Relaxed point defects in ScTi2N2 (C2/m)

Each is one defect in a periodic cell, named by the atoms that it adds and removes. Nearby atoms may have rearranged, and its site needn't be the most stable one. Unless it was free, the lattice is the bulk crystal's, which may come from another functional.

One N vacancy (N23Sc12Ti24), relaxed in r2SCAN:
59
Lattice="0 9.3092 0 -6.3616 -4.6546 -5.4632 -2.8019 0 9.8932" pbc="T T T"
N -6.36 1.552 -5.46
N -6.358 -4.645 -5.44
N -6.358 -1.561 -5.44
Ti -5.458 -3.103 -4.358
Ti -5.537 -0.012 -4.333
Ti -5.537 3.115 -4.333
Sc -5.944 -1.517 -1.758
Sc -5.989 1.552 -1.782
Sc -5.944 4.62 -1.758
Ti -3.303 0.006 -1.371
Ti -3.303 3.097 -1.371
Ti -3.305 6.206 -1.367
N -5.123 0.002 -0.391
N -5.123 3.101 -0.391
N -5.116 6.206 -0.393
N -2.639 -1.554 -0.125
N -2.646 1.552 -0.123
N -2.639 4.657 -0.125
Ti -6.943 -3.103 0.586
Ti -6.94 -0.001 0.609
Ti -6.94 3.104 0.609
Ti -4.46 -1.557 0.854
Ti -4.458 1.552 0.851
Ti -4.46 4.66 0.854
Sc -1.819 -0.034 1.242
Sc -1.819 3.138 1.242
Sc -1.774 6.206 1.265
N -0.7 4.636 2.473
N -0.7 7.776 2.473
Sc -7.388 -1.552 3.154
Sc -7.392 1.552 3.165
Sc -7.388 4.655 3.154
Ti -4.713 -0.009 3.578
Ti -4.713 3.112 3.578
Ti -4.702 6.206 3.573
Ti -2.304 1.552 3.841
Ti -2.226 4.643 3.816
Ti -2.226 7.769 3.816
N -6.522 0.002 4.562
N -6.522 3.101 4.562
N -6.516 6.206 4.557
N -4.042 -1.553 4.815
N -4.049 1.552 4.82
N -4.042 4.656 4.815
N -1.404 0.009 4.924
N -1.404 3.094 4.924
N -1.403 6.206 4.943
Ti -5.851 -1.542 5.799
Ti -5.862 1.552 5.804
Ti -5.851 4.645 5.799
Sc -3.176 0 6.222
Sc -3.176 3.103 6.222
Sc -3.172 6.206 6.211
N -2.101 1.552 7.42
N -2.101 4.655 7.42
N -2.101 7.758 7.42
Ti -3.621 1.552 8.79
Ti -3.625 4.654 8.768
Ti -3.625 7.758 8.768
